Relaxed structures from a DFT study of these cases:
- a 2-atom Ti cluster on W(110)
- a single Ti adatom on W(110)
- a 3-atom Ti cluster on W(110)
- a 4-atom Ti cluster on W(110)
- a 5-atom Ti cluster on W(110)
- a 6-atom Ti cluster on W(110)

They can include metastable forms and reference structures, such as a clean host or a free molecule. Learned potentials proposed many of the starting structures, and made any amorphous part.

A slab (TiW96, net moment 1.5 μB), relaxed in r2SCAN+rVV10 with the first 48 atoms held:
97
Lattice="10.9521 -7.7443 0 7.3014 10.3257 0 0 0 25.2" pbc="T T F"
W 7.301 -5.163 2
W 10.039 -5.163 2
W 3.651 -2.581 2
W 6.389 -2.581 2
W 9.127 -2.581 2
W 11.865 -2.581 2
W 0 0 2
W 2.738 0 2
W 5.476 0 2
W 8.214 0 2
W 10.952 0 2
W 13.69 0 2
W 1.825 2.581 2
W 4.563 2.581 2
W 7.301 2.581 2
W 10.039 2.581 2
W 12.778 2.581 2
W 15.516 2.581 2
W 3.651 5.163 2
W 6.389 5.163 2
W 9.127 5.163 2
W 11.865 5.163 2
W 5.476 7.744 2
W 8.214 7.744 2
W 9.127 -6.454 4.236
W 5.476 -3.872 4.236
W 8.214 -3.872 4.236
W 10.952 -3.872 4.236
W 1.825 -1.291 4.236
W 4.563 -1.291 4.236
W 7.301 -1.291 4.236
W 10.039 -1.291 4.236
W 12.778 -1.291 4.236
W 0.913 1.291 4.236
W 3.651 1.291 4.236
W 6.389 1.291 4.236
W 9.127 1.291 4.236
W 11.865 1.291 4.236
W 14.603 1.291 4.236
W 2.738 3.872 4.236
W 5.476 3.872 4.236
W 8.214 3.872 4.236
W 10.952 3.872 4.236
W 13.69 3.872 4.236
W 4.563 6.454 4.236
W 7.301 6.454 4.236
W 10.039 6.454 4.236
W 6.389 9.035 4.236
W 7.302 -5.163 6.484
W 10.045 -5.167 6.488
W 12.779 -5.157 6.478
W 6.383 -2.578 6.488
W 9.127 -2.582 6.484
W 11.863 -2.582 6.481
W 14.601 -2.577 6.48
W 2.738 0 6.461
W 5.481 0.003 6.478
W 8.214 -0.002 6.481
W 10.951 -0.002 6.482
W 13.688 0.002 6.48
W 16.423 0 6.48
W 4.573 2.595 6.464
W 7.307 2.581 6.48
W 10.042 2.58 6.479
W 12.778 2.583 6.482
W 15.515 2.583 6.481
W 18.248 2.578 6.478
W 6.389 5.163 6.482
W 9.129 5.158 6.48
W 11.866 5.163 6.481
W 8.204 7.731 6.464
W 10.95 7.738 6.478
W 8.214 -3.872 8.644
W 10.036 -1.295 8.646
W 12.776 -1.289 8.643
W 15.511 -1.287 8.639
W 3.666 1.312 8.635
W 9.129 1.289 8.643
W 11.865 1.291 8.64
W 14.601 1.292 8.643
W 5.472 3.866 8.628
W 8.219 3.869 8.638
W 10.954 3.87 8.643
W 13.693 3.876 8.646
W 7.306 6.46 8.629
W 9.112 9.014 8.635
W 9.133 -6.447 8.651
W 5.48 -3.865 8.651
W 10.948 -3.88 8.651
W 13.672 -3.867 8.651
W 4.54 -1.274 8.706
W 7.295 -1.297 8.651
W 0.936 1.274 8.706
W 6.399 1.275 8.651
W 17.33 1.306 8.651
W 10.057 6.449 8.651
Ti 2.74 -0.001 10.637

A slab (TiW96, net moment 1.2 μB), relaxed in RPBE with the first 48 atoms held:
97
Lattice="11.0765 -7.8323 0 7.3843 10.443 0 0 0 25.4863" pbc="T T F"
W 7.384 -5.222 2.023
W 10.153 -5.222 2.023
W 3.692 -2.61 2.023
W 6.462 -2.61 2.023
W 9.231 -2.61 2.023
W 12 -2.61 2.023
W 0 0 2.023
W 2.769 0 2.023
W 5.538 0 2.023
W 8.307 0 2.023
W 11.076 0 2.023
W 13.846 0 2.023
W 1.846 2.61 2.023
W 4.615 2.61 2.023
W 7.384 2.61 2.023
W 10.153 2.61 2.023
W 12.923 2.61 2.023
W 15.692 2.61 2.023
W 3.693 5.222 2.023
W 6.462 5.222 2.023
W 9.231 5.222 2.023
W 12 5.222 2.023
W 5.538 7.832 2.023
W 8.307 7.832 2.023
W 9.231 -6.527 4.284
W 5.538 -3.916 4.284
W 8.307 -3.916 4.284
W 11.076 -3.916 4.284
W 1.846 -1.306 4.284
W 4.615 -1.306 4.284
W 7.384 -1.306 4.284
W 10.153 -1.306 4.284
W 12.923 -1.306 4.284
W 0.923 1.306 4.284
W 3.692 1.306 4.284
W 6.462 1.306 4.284
W 9.231 1.306 4.284
W 12 1.306 4.284
W 14.769 1.306 4.284
W 2.769 3.916 4.284
W 5.538 3.916 4.284
W 8.307 3.916 4.284
W 11.076 3.916 4.284
W 13.846 3.916 4.284
W 4.615 6.527 4.284
W 7.384 6.527 4.284
W 10.153 6.527 4.284
W 6.462 9.138 4.284
W 2.769 0 6.531
W 4.626 2.626 6.535
W 8.297 7.817 6.535
W 7.385 -5.221 6.557
W 10.161 -5.226 6.562
W 12.925 -5.216 6.552
W 6.454 -2.606 6.562
W 9.23 -2.611 6.557
W 11.998 -2.612 6.555
W 14.766 -2.606 6.553
W 5.543 0.004 6.552
W 8.307 -0.002 6.555
W 11.075 -0.002 6.554
W 13.843 0.002 6.552
W 16.61 0.001 6.553
W 7.39 2.61 6.553
W 10.156 2.609 6.552
W 12.924 2.613 6.554
W 15.692 2.613 6.555
W 18.456 2.607 6.552
W 6.461 5.222 6.556
W 9.233 5.217 6.553
W 12.002 5.222 6.555
W 11.074 7.826 6.552
W 9.239 -6.521 8.743
W 5.541 -3.906 8.743
W 8.307 -3.916 8.735
W 11.074 -3.926 8.743
W 13.827 -3.909 8.742
W 7.376 -1.311 8.743
W 10.151 -1.309 8.738
W 12.921 -1.303 8.733
W 15.688 -1.303 8.73
W 3.709 1.33 8.732
W 6.474 1.29 8.742
W 9.234 1.304 8.733
W 11.999 1.305 8.731
W 14.765 1.306 8.733
W 17.525 1.321 8.742
W 5.533 3.909 8.718
W 8.311 3.913 8.73
W 11.079 3.913 8.733
W 13.848 3.92 8.738
W 7.389 6.534 8.718
W 10.172 6.52 8.742
W 9.213 9.114 8.732
W 4.588 -1.286 8.804
W 0.95 1.286 8.804
Ti 2.77 -0.001 10.733

A slab (TiW96, net moment 0.9 μB), relaxed in PBEsol with the first 48 atoms held:
97
Lattice="10.9275 -7.7269 0 7.285 10.3025 0 0 0 25.1433" pbc="T T F"
W 7.285 -5.151 1.995
W 10.017 -5.151 1.995
W 3.643 -2.575 1.995
W 6.375 -2.575 1.995
W 9.106 -2.575 1.995
W 11.838 -2.575 1.995
W 0 0 1.995
W 2.732 0 1.995
W 5.464 0 1.995
W 8.195 0 1.995
W 10.927 0 1.995
W 13.659 0 1.995
W 1.821 2.575 1.995
W 4.553 2.575 1.995
W 7.285 2.575 1.995
W 10.017 2.575 1.995
W 12.749 2.575 1.995
W 15.481 2.575 1.995
W 3.643 5.151 1.995
W 6.375 5.151 1.995
W 9.106 5.151 1.995
W 11.838 5.151 1.995
W 5.464 7.727 1.995
W 8.195 7.727 1.995
W 9.106 -6.439 4.227
W 5.464 -3.863 4.227
W 8.195 -3.863 4.227
W 10.927 -3.863 4.227
W 1.821 -1.288 4.227
W 4.553 -1.288 4.227
W 7.285 -1.288 4.227
W 10.017 -1.288 4.227
W 12.749 -1.288 4.227
W 0.911 1.288 4.227
W 3.643 1.288 4.227
W 6.375 1.288 4.227
W 9.106 1.288 4.227
W 11.838 1.288 4.227
W 14.57 1.288 4.227
W 2.732 3.863 4.227
W 5.464 3.863 4.227
W 8.195 3.863 4.227
W 10.927 3.863 4.227
W 13.659 3.863 4.227
W 4.553 6.439 4.227
W 7.285 6.44 4.227
W 10.017 6.44 4.227
W 6.375 9.015 4.227
W 2.732 0 6.436
W 4.562 2.589 6.444
W 8.186 7.714 6.444
W 7.285 -5.151 6.464
W 10.023 -5.156 6.469
W 12.75 -5.145 6.459
W 6.368 -2.571 6.469
W 9.106 -2.576 6.465
W 11.836 -2.576 6.463
W 14.567 -2.572 6.461
W 5.47 0.003 6.459
W 8.196 -0.002 6.463
W 10.926 -0.002 6.462
W 13.657 0.002 6.459
W 16.387 0.001 6.461
W 7.29 2.574 6.461
W 10.019 2.574 6.459
W 12.75 2.578 6.462
W 15.481 2.578 6.463
W 18.207 2.573 6.459
W 9.109 5.147 6.461
W 6.374 5.151 6.465
W 11.84 5.152 6.463
W 10.926 7.721 6.459
W 9.114 -6.433 8.626
W 5.467 -3.854 8.626
W 8.196 -3.863 8.616
W 10.924 -3.873 8.626
W 13.64 -3.855 8.624
W 7.277 -1.294 8.626
W 10.014 -1.291 8.619
W 12.747 -1.285 8.615
W 15.478 -1.286 8.612
W 3.66 1.313 8.609
W 6.389 1.272 8.624
W 9.11 1.287 8.615
W 11.838 1.288 8.612
W 14.566 1.289 8.615
W 17.287 1.303 8.624
W 5.459 3.857 8.602
W 8.198 3.862 8.612
W 10.929 3.861 8.615
W 13.662 3.867 8.619
W 7.29 6.446 8.602
W 10.036 6.43 8.624
W 9.088 8.99 8.61
W 4.526 -1.269 8.681
W 0.938 1.269 8.681
Ti 2.733 0 10.562

A slab (Ti2W96), relaxed in r2SCAN+rVV10 with the first 48 atoms held:
98
Lattice="10.9521 -7.7443 0 7.3014 10.3257 0 0 0 25.2" pbc="T T F"
W 7.301 -5.163 2
W 10.039 -5.163 2
W 3.651 -2.581 2
W 6.389 -2.581 2
W 9.127 -2.581 2
W 11.865 -2.581 2
W 0 0 2
W 2.738 0 2
W 5.476 0 2
W 8.214 0 2
W 10.952 0 2
W 13.69 0 2
W 1.825 2.581 2
W 4.563 2.581 2
W 7.301 2.581 2
W 10.039 2.581 2
W 12.778 2.581 2
W 15.516 2.581 2
W 3.651 5.163 2
W 6.389 5.163 2
W 9.127 5.163 2
W 11.865 5.163 2
W 5.476 7.744 2
W 8.214 7.744 2
W 9.127 -6.454 4.236
W 5.476 -3.872 4.236
W 8.214 -3.872 4.236
W 10.952 -3.872 4.236
W 1.825 -1.291 4.236
W 4.563 -1.291 4.236
W 7.301 -1.291 4.236
W 10.039 -1.291 4.236
W 12.778 -1.291 4.236
W 0.913 1.291 4.236
W 3.651 1.291 4.236
W 6.389 1.291 4.236
W 9.127 1.291 4.236
W 11.865 1.291 4.236
W 14.603 1.291 4.236
W 2.738 3.872 4.236
W 5.476 3.872 4.236
W 8.214 3.872 4.236
W 10.952 3.872 4.236
W 13.69 3.872 4.236
W 4.563 6.454 4.236
W 7.301 6.454 4.236
W 10.039 6.454 4.236
W 6.389 9.035 4.236
W 7.298 -5.161 6.482
W 10.03 -5.175 6.473
W 3.653 -2.58 6.481
W 6.389 -2.58 6.484
W 9.128 -2.588 6.486
W 11.862 -2.583 6.463
W 2.739 -0.009 6.475
W 5.473 0.003 6.489
W 8.218 -0.003 6.489
W 10.951 0.009 6.475
W 13.699 0.018 6.462
W 1.828 2.583 6.463
W 4.562 2.589 6.486
W 7.301 2.58 6.485
W 10.037 2.58 6.481
W 12.773 2.588 6.48
W 15.512 2.586 6.484
W 3.66 5.175 6.474
W 6.392 5.161 6.482
W 9.128 5.16 6.48
W 11.863 5.166 6.48
W 5.479 7.74 6.484
W 8.218 7.738 6.48
W 7.293 10.307 6.461
W 9.116 -6.441 8.645
W 5.475 -3.865 8.645
W 1.85 -1.303 8.65
W 12.794 -1.257 8.621
W 0.896 1.256 8.62
W 11.841 1.303 8.649
W 14.595 1.288 8.627
W 8.215 3.865 8.645
W 10.946 3.874 8.641
W 13.684 3.875 8.638
W 4.574 6.441 8.645
W 7.308 6.451 8.638
W 10.046 6.452 8.641
W 6.397 9.038 8.627
W 8.21 -3.852 8.657
W 10.951 -3.899 8.718
W 13.691 -3.845 8.719
W 4.567 -1.278 8.655
W 7.305 -1.283 8.654
W 10.058 -1.309 8.705
W 3.632 1.309 8.706
W 6.386 1.283 8.654
W 9.123 1.277 8.655
W 5.48 3.853 8.657
Ti 11.868 -2.445 10.667
Ti 1.822 2.445 10.664

A slab (Ti2W96), relaxed in r2SCAN+rVV10 with the first 48 atoms held:
98
Lattice="10.9521 -7.7443 0 7.3014 10.3257 0 0 0 25.2" pbc="T T F"
W 7.301 -5.163 2
W 10.039 -5.163 2
W 3.651 -2.581 2
W 6.389 -2.581 2
W 9.127 -2.581 2
W 11.865 -2.581 2
W 0 0 2
W 2.738 0 2
W 5.476 0 2
W 8.214 0 2
W 10.952 0 2
W 13.69 0 2
W 1.825 2.581 2
W 4.563 2.581 2
W 7.301 2.581 2
W 10.039 2.581 2
W 12.778 2.581 2
W 15.516 2.581 2
W 3.651 5.163 2
W 6.389 5.163 2
W 9.127 5.163 2
W 11.865 5.163 2
W 5.476 7.744 2
W 8.214 7.744 2
W 9.127 -6.454 4.236
W 5.476 -3.872 4.236
W 8.214 -3.872 4.236
W 10.952 -3.872 4.236
W 1.825 -1.291 4.236
W 4.563 -1.291 4.236
W 7.301 -1.291 4.236
W 10.039 -1.291 4.236
W 12.778 -1.291 4.236
W 0.913 1.291 4.236
W 3.651 1.291 4.236
W 6.389 1.291 4.236
W 9.127 1.291 4.236
W 11.865 1.291 4.236
W 14.603 1.291 4.236
W 2.738 3.872 4.236
W 5.476 3.872 4.236
W 8.214 3.872 4.236
W 10.952 3.872 4.236
W 13.69 3.872 4.236
W 4.563 6.454 4.236
W 7.301 6.454 4.236
W 10.039 6.454 4.236
W 6.389 9.035 4.236
W 10.95 -7.741 6.487
W 10.042 -5.165 6.478
W 12.774 -5.162 6.487
W 3.655 -2.582 6.487
W 6.386 -2.579 6.478
W 9.13 -2.576 6.453
W 11.873 -2.579 6.48
W 2.738 0 6.487
W 5.478 -0.004 6.487
W 8.214 0.009 6.48
W 10.959 0.01 6.465
W 13.697 -0.005 6.481
W 4.562 2.58 6.485
W 7.298 2.583 6.48
W 10.033 2.586 6.481
W 12.77 2.571 6.465
W 15.516 2.573 6.481
W 3.653 5.16 6.48
W 6.389 5.163 6.482
W 9.124 5.166 6.48
W 11.857 5.16 6.48
W 14.599 5.158 6.453
W 5.479 7.743 6.48
W 8.215 7.746 6.485
W 1.826 -1.29 8.65
W 10.056 -1.267 8.627
W 12.79 -1.303 8.65
W 3.65 1.29 8.65
W 6.384 1.292 8.648
W 9.111 1.299 8.65
W 11.865 1.291 8.622
W 13.673 3.848 8.627
W 2.741 3.868 8.648
W 5.474 3.87 8.646
W 8.208 3.876 8.645
W 10.939 3.884 8.65
W 4.569 6.449 8.645
W 7.303 6.456 8.646
W 10.037 6.458 8.648
W 6.394 9.034 8.648
W 11.861 -6.451 8.655
W 8.214 -3.872 8.655
W 10.953 -3.864 8.698
W 4.567 -1.294 8.655
W 7.309 -1.287 8.698
W 14.619 1.283 8.65
W 16.42 3.869 8.698
W 12.777 6.445 8.698
Ti 9.151 -2.552 10.65
Ti 14.577 5.135 10.65

A slab (Ti2W96), relaxed in RPBE with the first 48 atoms held:
98
Lattice="11.0765 -7.8323 0 7.3843 10.443 0 0 0 25.4863" pbc="T T F"
W 7.384 -5.222 2.023
W 10.153 -5.222 2.023
W 3.692 -2.61 2.023
W 6.462 -2.61 2.023
W 9.231 -2.61 2.023
W 12 -2.61 2.023
W 0 0 2.023
W 2.769 0 2.023
W 5.538 0 2.023
W 8.307 0 2.023
W 11.076 0 2.023
W 13.846 0 2.023
W 1.846 2.61 2.023
W 4.615 2.61 2.023
W 7.384 2.61 2.023
W 10.153 2.61 2.023
W 12.923 2.61 2.023
W 15.692 2.61 2.023
W 3.693 5.222 2.023
W 6.462 5.222 2.023
W 9.231 5.222 2.023
W 12 5.222 2.023
W 5.538 7.832 2.023
W 8.307 7.832 2.023
W 9.231 -6.527 4.284
W 5.538 -3.916 4.284
W 8.307 -3.916 4.284
W 11.076 -3.916 4.284
W 1.846 -1.306 4.284
W 4.615 -1.306 4.284
W 7.384 -1.306 4.284
W 10.153 -1.306 4.284
W 12.923 -1.306 4.284
W 0.923 1.306 4.284
W 3.692 1.306 4.284
W 6.462 1.306 4.284
W 9.231 1.306 4.284
W 12 1.306 4.284
W 14.769 1.306 4.284
W 2.769 3.916 4.284
W 5.538 3.916 4.284
W 8.307 3.916 4.284
W 11.076 3.916 4.284
W 13.846 3.916 4.284
W 4.615 6.527 4.284
W 7.384 6.527 4.284
W 10.153 6.527 4.284
W 6.462 9.138 4.284
W 10.143 -5.235 6.545
W 12.923 -5.218 6.534
W 11.999 -2.615 6.534
W 2.77 -0.008 6.549
W 11.076 0.008 6.549
W 13.856 0.02 6.533
W 3.702 5.235 6.545
W 7.374 10.423 6.533
W 7.382 -5.218 6.555
W 3.695 -2.609 6.554
W 6.462 -2.608 6.558
W 9.233 -2.616 6.562
W 5.534 0.004 6.563
W 8.312 -0.004 6.563
W 4.612 2.616 6.562
W 7.383 2.608 6.558
W 10.151 2.609 6.554
W 12.918 2.617 6.552
W 15.688 2.616 6.558
W 6.464 5.218 6.555
W 9.232 5.218 6.552
W 11.998 5.225 6.552
W 5.541 7.827 6.558
W 8.312 7.826 6.552
W 9.217 -6.514 8.739
W 5.534 -3.911 8.736
W 8.298 -3.9 8.749
W 1.87 -1.322 8.737
W 4.614 -1.286 8.745
W 7.391 -1.299 8.744
W 12.945 -1.274 8.713
W 0.9 1.274 8.713
W 6.455 1.299 8.744
W 9.232 1.286 8.744
W 11.976 1.322 8.737
W 14.762 1.305 8.718
W 5.548 3.9 8.749
W 8.311 3.912 8.736
W 11.069 3.919 8.733
W 13.839 3.92 8.729
W 4.628 6.515 8.739
W 7.391 6.524 8.729
W 10.161 6.524 8.733
W 6.468 9.139 8.718
W 11.072 -3.938 8.816
W 13.851 -3.895 8.817
W 10.173 -1.329 8.797
W 3.673 1.329 8.797
Ti 12.754 -5.283 10.77
Ti 12.17 -2.55 10.769

A slab (Ti2W96), relaxed in PBEsol with the first 48 atoms held:
98
Lattice="10.9275 -7.7269 0 7.285 10.3025 0 0 0 25.1433" pbc="T T F"
W 7.285 -5.151 1.995
W 10.017 -5.151 1.995
W 3.643 -2.575 1.995
W 6.375 -2.575 1.995
W 9.106 -2.575 1.995
W 11.838 -2.575 1.995
W 0 0 1.995
W 2.732 0 1.995
W 5.464 0 1.995
W 8.195 0 1.995
W 10.927 0 1.995
W 13.659 0 1.995
W 1.821 2.575 1.995
W 4.553 2.575 1.995
W 7.285 2.575 1.995
W 10.017 2.575 1.995
W 12.749 2.575 1.995
W 15.481 2.575 1.995
W 3.643 5.151 1.995
W 6.375 5.151 1.995
W 9.106 5.151 1.995
W 11.838 5.151 1.995
W 5.464 7.727 1.995
W 8.195 7.727 1.995
W 9.106 -6.439 4.227
W 5.464 -3.863 4.227
W 8.195 -3.863 4.227
W 10.927 -3.863 4.227
W 1.821 -1.288 4.227
W 4.553 -1.288 4.227
W 7.285 -1.288 4.227
W 10.017 -1.288 4.227
W 12.749 -1.288 4.227
W 0.911 1.288 4.227
W 3.643 1.288 4.227
W 6.375 1.288 4.227
W 9.106 1.288 4.227
W 11.838 1.288 4.227
W 14.57 1.288 4.227
W 2.732 3.863 4.227
W 5.464 3.863 4.227
W 8.195 3.863 4.227
W 10.927 3.863 4.227
W 13.659 3.863 4.227
W 4.553 6.439 4.227
W 7.285 6.44 4.227
W 10.017 6.44 4.227
W 6.375 9.015 4.227
W 11.836 -2.58 6.441
W 13.668 0.016 6.445
W 1.824 2.58 6.441
W 7.276 10.287 6.445
W 10.006 -5.162 6.455
W 7.282 -5.148 6.463
W 3.645 -2.574 6.463
W 6.374 -2.573 6.466
W 9.107 -2.579 6.468
W 2.734 -0.007 6.459
W 5.461 0.004 6.469
W 8.198 -0.003 6.469
W 10.925 0.007 6.459
W 4.553 2.579 6.468
W 7.285 2.573 6.466
W 10.014 2.574 6.462
W 12.744 2.58 6.46
W 15.477 2.581 6.467
W 6.377 5.148 6.463
W 9.107 5.148 6.46
W 3.653 5.163 6.454
W 11.836 5.155 6.46
W 5.467 7.722 6.467
W 8.2 7.723 6.46
W 9.089 -6.427 8.624
W 5.459 -3.861 8.617
W 8.184 -3.848 8.632
W 4.55 -1.269 8.628
W 7.289 -1.282 8.625
W 12.77 -1.259 8.596
W 0.889 1.26 8.596
W 6.37 1.282 8.626
W 9.109 1.269 8.627
W 11.815 1.306 8.619
W 14.563 1.287 8.603
W 5.476 3.848 8.632
W 8.2 3.861 8.617
W 10.921 3.867 8.614
W 13.653 3.866 8.612
W 4.57 6.427 8.624
W 7.291 6.437 8.612
W 10.023 6.436 8.614
W 6.381 9.016 8.603
W 9.129 8.997 8.619
W 10.919 -3.884 8.684
W 13.669 -3.843 8.683
W 10.033 -1.307 8.671
W 3.627 1.306 8.671
Ti 12.597 -5.196 10.608
Ti 12 -2.533 10.609

A slab (Ti3W96, net moment 2.4 μB), relaxed in r2SCAN+rVV10 with the first 48 atoms held:
99
Lattice="10.9521 -7.7443 0 7.3014 10.3257 0 0 0 25.2" pbc="T T F"
W 7.301 -5.163 2
W 10.039 -5.163 2
W 3.651 -2.581 2
W 6.389 -2.581 2
W 9.127 -2.581 2
W 11.865 -2.581 2
W 0 0 2
W 2.738 0 2
W 5.476 0 2
W 8.214 0 2
W 10.952 0 2
W 13.69 0 2
W 1.825 2.581 2
W 4.563 2.581 2
W 7.301 2.581 2
W 10.039 2.581 2
W 12.778 2.581 2
W 15.516 2.581 2
W 3.651 5.163 2
W 6.389 5.163 2
W 9.127 5.163 2
W 11.865 5.163 2
W 5.476 7.744 2
W 8.214 7.744 2
W 9.127 -6.454 4.236
W 5.476 -3.872 4.236
W 8.214 -3.872 4.236
W 10.952 -3.872 4.236
W 1.825 -1.291 4.236
W 4.563 -1.291 4.236
W 7.301 -1.291 4.236
W 10.039 -1.291 4.236
W 12.778 -1.291 4.236
W 0.913 1.291 4.236
W 3.651 1.291 4.236
W 6.389 1.291 4.236
W 9.127 1.291 4.236
W 11.865 1.291 4.236
W 14.603 1.291 4.236
W 2.738 3.872 4.236
W 5.476 3.872 4.236
W 8.214 3.872 4.236
W 10.952 3.872 4.236
W 13.69 3.872 4.236
W 4.563 6.454 4.236
W 7.301 6.454 4.236
W 10.039 6.454 4.236
W 6.389 9.035 4.236
W 7.303 -5.151 6.471
W 10.046 -5.168 6.485
W 6.381 -2.576 6.481
W 9.116 -2.587 6.471
W 11.855 -2.598 6.47
W 14.597 -2.585 6.484
W 0.005 -0.002 6.481
W 2.74 -0.002 6.481
W 5.474 0.004 6.48
W 8.207 -0.002 6.481
W 10.952 -0.008 6.459
W 13.695 -0.003 6.463
W 16.43 0.006 6.484
W 1.829 2.577 6.481
W 4.565 2.583 6.483
W 7.304 2.582 6.487
W 10.039 2.582 6.479
W 12.785 2.584 6.459
W 15.528 2.596 6.47
W 6.386 5.165 6.489
W 9.127 5.161 6.487
W 11.864 5.17 6.48
W 8.213 7.742 6.483
W 10.948 7.744 6.48
W 8.21 -3.869 8.627
W 10.969 -3.874 8.641
W 4.556 -1.285 8.643
W 7.287 -1.275 8.648
W 10.02 -1.311 8.644
W 0.923 1.283 8.636
W 3.657 1.289 8.646
W 6.393 1.297 8.649
W 13.703 3.897 8.644
W 16.436 3.857 8.641
W 10.034 6.448 8.649
W 12.757 6.462 8.648
W 9.13 9.029 8.646
W 12.747 -1.312 8.699
W 15.5 -1.28 8.695
W 9.129 1.285 8.692
W 11.868 1.288 8.666
W 14.613 1.327 8.699
W 2.762 3.866 8.654
W 5.479 3.883 8.653
W 8.22 3.868 8.655
W 10.958 3.871 8.692
W 7.292 6.447 8.653
W 6.403 9.015 8.654
Ti 13.771 -0.057 10.74
Ti 10.976 0.005 10.699
Ti 12.781 2.557 10.699

A slab (Ti3W96, net moment 0.7 μB), relaxed in RPBE with the first 48 atoms held:
99
Lattice="11.0765 -7.8323 0 7.3843 10.443 0 0 0 25.4863" pbc="T T F"
W 7.384 -5.222 2.023
W 10.153 -5.222 2.023
W 3.692 -2.61 2.023
W 6.462 -2.61 2.023
W 9.231 -2.61 2.023
W 12 -2.61 2.023
W 0 0 2.023
W 2.769 0 2.023
W 5.538 0 2.023
W 8.307 0 2.023
W 11.076 0 2.023
W 13.846 0 2.023
W 1.846 2.61 2.023
W 4.615 2.61 2.023
W 7.384 2.61 2.023
W 10.153 2.61 2.023
W 12.923 2.61 2.023
W 15.692 2.61 2.023
W 3.693 5.222 2.023
W 6.462 5.222 2.023
W 9.231 5.222 2.023
W 12 5.222 2.023
W 5.538 7.832 2.023
W 8.307 7.832 2.023
W 9.231 -6.527 4.284
W 5.538 -3.916 4.284
W 8.307 -3.916 4.284
W 11.076 -3.916 4.284
W 1.846 -1.306 4.284
W 4.615 -1.306 4.284
W 7.384 -1.306 4.284
W 10.153 -1.306 4.284
W 12.923 -1.306 4.284
W 0.923 1.306 4.284
W 3.692 1.306 4.284
W 6.462 1.306 4.284
W 9.231 1.306 4.284
W 12 1.306 4.284
W 14.769 1.306 4.284
W 2.769 3.916 4.284
W 5.538 3.916 4.284
W 8.307 3.916 4.284
W 11.076 3.916 4.284
W 13.846 3.916 4.284
W 4.615 6.527 4.284
W 7.384 6.527 4.284
W 10.153 6.527 4.284
W 6.462 9.138 4.284
W 7.386 -5.207 6.543
W 9.217 -2.617 6.543
W 11.989 -2.629 6.541
W 11.08 -0.008 6.53
W 13.853 -0.005 6.537
W 12.931 2.61 6.53
W 15.706 2.627 6.54
W 10.16 -5.226 6.559
W 6.453 -2.605 6.554
W 14.763 -2.615 6.558
W 0.006 -0.003 6.554
W 2.772 -0.002 6.552
W 5.538 0.004 6.552
W 8.301 0 6.552
W 16.617 0.007 6.558
W 1.851 2.606 6.554
W 4.619 2.612 6.557
W 7.389 2.61 6.561
W 10.156 2.609 6.557
W 6.458 5.224 6.563
W 9.232 5.217 6.561
W 11.997 5.228 6.552
W 8.307 7.829 6.557
W 11.072 7.831 6.552
W 5.519 -3.9 8.739
W 8.303 -3.913 8.716
W 11.092 -3.921 8.732
W 4.606 -1.299 8.735
W 7.363 -1.292 8.74
W 10.132 -1.331 8.728
W 0.932 1.299 8.726
W 3.7 1.303 8.736
W 6.47 1.309 8.742
W 2.794 3.907 8.743
W 5.541 3.925 8.745
W 8.319 3.908 8.745
W 13.863 3.945 8.728
W 16.625 3.904 8.732
W 7.377 6.521 8.745
W 10.153 6.518 8.741
W 6.478 9.118 8.743
W 9.235 9.131 8.736
W 12.899 -1.327 8.807
W 15.68 -1.297 8.793
W 9.234 1.294 8.789
W 12.009 1.299 8.764
W 14.781 1.335 8.807
W 11.089 3.916 8.789
Ti 11.149 -0.066 10.787
Ti 13.009 2.564 10.787
Ti 13.966 -0.086 10.853

A slab (Ti3W96), relaxed in PBEsol with the first 48 atoms held:
99
Lattice="10.9275 -7.7269 0 7.285 10.3025 0 0 0 25.1433" pbc="T T F"
W 7.285 -5.151 1.995
W 10.017 -5.151 1.995
W 3.643 -2.575 1.995
W 6.375 -2.575 1.995
W 9.106 -2.575 1.995
W 11.838 -2.575 1.995
W 0 0 1.995
W 2.732 0 1.995
W 5.464 0 1.995
W 8.195 0 1.995
W 10.927 0 1.995
W 13.659 0 1.995
W 1.821 2.575 1.995
W 4.553 2.575 1.995
W 7.285 2.575 1.995
W 10.017 2.575 1.995
W 12.749 2.575 1.995
W 15.481 2.575 1.995
W 3.643 5.151 1.995
W 6.375 5.151 1.995
W 9.106 5.151 1.995
W 11.838 5.151 1.995
W 5.464 7.727 1.995
W 8.195 7.727 1.995
W 9.106 -6.439 4.227
W 5.464 -3.863 4.227
W 8.195 -3.863 4.227
W 10.927 -3.863 4.227
W 1.821 -1.288 4.227
W 4.553 -1.288 4.227
W 7.285 -1.288 4.227
W 10.017 -1.288 4.227
W 12.749 -1.288 4.227
W 0.911 1.288 4.227
W 3.643 1.288 4.227
W 6.375 1.288 4.227
W 9.106 1.288 4.227
W 11.838 1.288 4.227
W 14.57 1.288 4.227
W 2.732 3.863 4.227
W 5.464 3.863 4.227
W 8.195 3.863 4.227
W 10.927 3.863 4.227
W 13.659 3.863 4.227
W 4.553 6.439 4.227
W 7.285 6.44 4.227
W 10.017 6.44 4.227
W 6.375 9.015 4.227
W 10.93 -0.006 6.439
W 13.668 -0.006 6.445
W 12.755 2.575 6.439
W 10.023 -5.156 6.468
W 7.285 -5.138 6.453
W 6.366 -2.57 6.463
W 9.094 -2.58 6.454
W 11.83 -2.592 6.451
W 0.005 -0.003 6.463
W 2.734 -0.002 6.46
W 5.463 0.004 6.46
W 8.188 0.001 6.46
W 1.826 2.572 6.463
W 4.556 2.577 6.465
W 7.288 2.576 6.469
W 10.016 2.576 6.465
W 15.493 2.589 6.451
W 3.64 5.146 6.466
W 9.107 5.148 6.468
W 6.372 5.153 6.47
W 11.834 5.158 6.46
W 5.468 7.731 6.466
W 8.195 7.724 6.465
W 10.923 7.727 6.46
W 8.192 -3.861 8.6
W 10.942 -3.87 8.617
W 5.444 -3.847 8.622
W 4.545 -1.282 8.617
W 7.263 -1.275 8.622
W 9.995 -1.313 8.608
W 0.919 1.282 8.61
W 3.65 1.284 8.618
W 6.381 1.291 8.624
W 11.846 1.282 8.629
W 2.756 3.853 8.626
W 5.468 3.871 8.627
W 8.206 3.856 8.629
W 13.676 3.892 8.608
W 16.403 3.852 8.617
W 7.279 6.433 8.627
W 10.016 6.432 8.624
W 6.393 8.996 8.626
W 9.112 9.009 8.618
W 12.727 -1.308 8.682
W 15.473 -1.282 8.671
W 9.107 1.277 8.67
W 14.582 1.315 8.681
W 10.938 3.867 8.67
Ti 10.992 -0.05 10.619
Ti 12.818 2.531 10.619
Ti 13.752 -0.066 10.685
